Relaxed surfaces of GaAlO3 (C2/m)

Miller indices refer to the conventional cell with roughly a = 12.0 Å, b = 3.0 Å, c = 5.7 Å, beta = 104.0°. A slab's termination, or an adsorbate's site, needn't be the most stable one. Unless it was free, the lattice is the bulk crystal's, which may come from another functional.

A (100) slab (6 Al, 6 Ga and 18 O atoms), relaxed in r2SCAN:
30
Lattice="2.9543 0 0 0 5.7236 0 0 0 29.6476" pbc="T T F"
O 0 0.134 7.011
O 0 2.544 7.033
Al 1.477 1.335 7.281
Ga 0 4.206 7.872
O 1.477 4.219 8.984
O 1.477 1.31 9.084
Ga 0 1.348 10.149
Al 1.477 4.129 10.851
O 0 2.973 10.96
O 0 5.451 11.05
O 1.477 4.325 12.796
O 1.477 1.103 12.89
Al 0 5.648 12.972
Ga 1.477 2.72 13.748
O 0 2.762 14.829
O 0 5.541 14.818
Ga 1.477 5.584 15.9
Al 0 2.655 16.676
O 1.477 1.477 16.757
O 1.477 3.978 16.852
O 0 2.852 18.598
O 0 5.33 18.688
Al 1.477 4.175 18.797
Ga 0 1.232 19.498
O 1.477 1.27 20.563
O 1.477 4.085 20.663
Ga 0 4.098 21.775
Al 1.477 1.244 22.366
O 0 0.036 22.615
O 0 2.446 22.636
